Relaxed point defects in Sc2CoFe3 (P4332)

Each is one defect in a periodic cell, named by the atoms that it adds and removes. Nearby atoms may have rearranged, and its site needn't be the most stable one. Unless it was free, the lattice is the bulk crystal's, which may come from another functional.

One Sc vacancy (Co8Fe24Sc15, net moment 56.7 μB), relaxed in r2SCAN:
47
Lattice="-7.0279 -7.0279 0 0 7.0279 7.0279 -7.0279 0 -7.0279" pbc="T T T"
Sc -10.549 -3.512 -6.998
Sc -12.412 -5.384 -5.384
Sc -8.674 -1.64 -5.389
Fe -9.646 -4.367 -4.384
Fe -11.412 -2.618 -4.367
Co -6.127 -0.901 -4.359
Fe -7.899 0.894 -4.395
Sc -10.54 -6.998 -3.521
Sc -14.026 -3.521 -3.512
Sc -7.046 -3.521 -3.503
Sc -10.531 -0.018 -3.521
Fe -7.907 -0.894 -2.657
Fe -11.394 -4.384 -2.618
Co -9.662 -2.634 -2.634
Fe -6.131 0.867 -2.64
Sc -8.773 1.752 -1.767
Sc -5.276 -1.767 -1.745
Sc -8.668 -5.389 -1.646
Sc -12.417 -1.646 -1.64
Fe -6.134 -4.395 -0.871
Fe -7.922 -2.657 -0.879
Fe -9.685 -0.879 -0.894
Fe -2.683 -0.903 -0.923
Co -11.387 0.901 -0.901
Co -4.39 0.878 -0.88
Fe -6.147 2.628 -0.866
Fe -7.951 4.345 -0.903
Sc -10.549 -3.503 -0.018
Sc -7.032 -0.004 -0.004
Co -7.929 -4.359 0.901
Fe -6.161 -2.64 0.897
Fe -11.423 -0.871 0.894
Fe -4.4 -0.866 0.881
Fe -9.668 0.897 0.867
Fe -2.666 0.921 0.88
Co -7.908 2.638 0.878
Fe -6.148 4.362 0.921
Sc -8.795 -1.745 1.752
Sc -5.265 1.763 1.763
Co -6.15 -0.88 2.638
Fe -7.894 0.881 2.628
Fe -2.623 2.654 2.635
Fe -4.393 4.405 2.654
Fe -7.931 -0.923 4.345
Fe -6.107 0.88 4.362
Fe -4.374 2.635 4.405
Co -2.643 4.385 4.385

One Fe vacancy (Co8Fe23Sc16, net moment 52.5 μB), relaxed in r2SCAN:
47
Lattice="-7.0279 -7.0279 0 0 7.0279 7.0279 -7.0279 0 -7.0279" pbc="T T T"
Sc -12.296 -5.262 -5.265
Sc -8.79 -1.755 -5.276
Fe -9.658 -4.38 -4.389
Fe -11.424 -2.618 -4.373
Co -6.149 -0.876 -4.395
Fe -7.889 0.889 -4.401
Fe -11.389 -4.405 -2.6
Co -9.666 -2.636 -2.629
Fe -7.903 -0.881 -2.64
Fe -6.102 0.854 -2.625
Sc -8.773 -5.27 -1.76
Sc -12.294 -1.732 -1.775
Sc -8.806 1.741 -1.771
Sc -5.279 -1.759 -1.748
Fe -6.149 -4.404 -0.867
Fe -7.916 -2.646 -0.879
Fe -9.676 -0.877 -0.892
Fe -2.64 -0.882 -0.891
Co -11.426 0.876 -0.886
Co -4.381 0.872 -0.897
Fe -7.937 4.357 -0.866
Sc -10.521 -3.5 0.016
Sc -3.525 -3.511 -0.001
Sc -7.038 0.006 0.004
Co -7.9 -4.385 0.881
Fe -6.166 -2.629 0.893
Fe -11.437 -0.87 0.868
Fe -4.41 -0.859 0.875
Fe -9.664 0.892 0.858
Fe -2.635 0.899 0.865
Co -7.918 2.654 0.885
Fe -6.197 4.382 0.903
Sc -8.791 -1.746 1.745
Sc -5.26 1.753 1.751
Co -6.149 -0.871 2.628
Fe -7.889 0.882 2.616
Fe -2.622 2.649 2.634
Fe -4.396 4.397 2.638
Sc -7.033 -3.496 3.489
Sc -10.537 0.005 3.512
Sc -3.508 0.012 3.503
Sc -7.02 3.505 3.516
Fe -7.903 -0.898 4.375
Fe -6.133 0.864 4.386
Fe -4.383 2.636 4.403
Co -2.633 4.386 4.392
Sc -0.003 7.022 7.019

One Co vacancy (Co7Fe24Sc16, net moment 53.6 μB), relaxed in r2SCAN:
47
Lattice="-7.0279 -7.0279 0 0 7.0279 7.0279 -7.0279 0 -7.0279" pbc="T T T"
Sc -12.286 -5.258 -5.258
Sc -8.777 -1.733 -5.305
Fe -9.637 -4.379 -4.402
Fe -11.43 -2.609 -4.379
Co -6.151 -0.879 -4.387
Fe -7.896 0.878 -4.407
Sc -10.532 -7.022 -3.511
Sc -7.022 3.517 -3.504
Fe -7.897 -0.892 -2.662
Fe -11.407 -4.402 -2.609
Fe -6.14 0.869 -2.635
Sc -5.277 -1.767 -1.76
Sc -8.788 1.751 -1.767
Sc -8.761 -5.305 -1.749
Sc -12.333 -1.749 -1.733
Fe -6.15 -4.407 -0.868
Fe -7.92 -2.662 -0.869
Fe -9.69 -0.869 -0.892
Fe -2.647 -0.875 -0.893
Co -11.415 0.877 -0.879
Co -4.392 0.88 -0.883
Fe -6.149 2.625 -0.864
Fe -7.921 4.381 -0.875
Sc -3.511 -3.504 0.006
Sc -7.041 -0.013 -0.013
Sc 0.001 0.001 0.001
Sc -3.538 3.506 0.034
Co -7.907 -4.387 0.877
Fe -6.159 -2.635 0.888
Fe -11.435 -0.868 0.878
Fe -4.403 -0.864 0.879
Fe -9.663 0.888 0.869
Fe -2.635 0.896 0.861
Co -7.911 2.636 0.88
Fe -6.167 4.392 0.896
Sc -8.795 -1.76 1.751
Sc -5.272 1.756 1.756
Co -6.148 -0.883 2.636
Fe -7.892 0.879 2.625
Fe -2.624 2.65 2.632
Fe -4.396 4.404 2.65
Sc -3.522 0.034 3.49
Sc -6.994 3.49 3.506
Fe -7.903 -0.893 4.381
Fe -6.132 0.861 4.392
Fe -4.378 2.632 4.404
Co -2.635 4.392 4.392
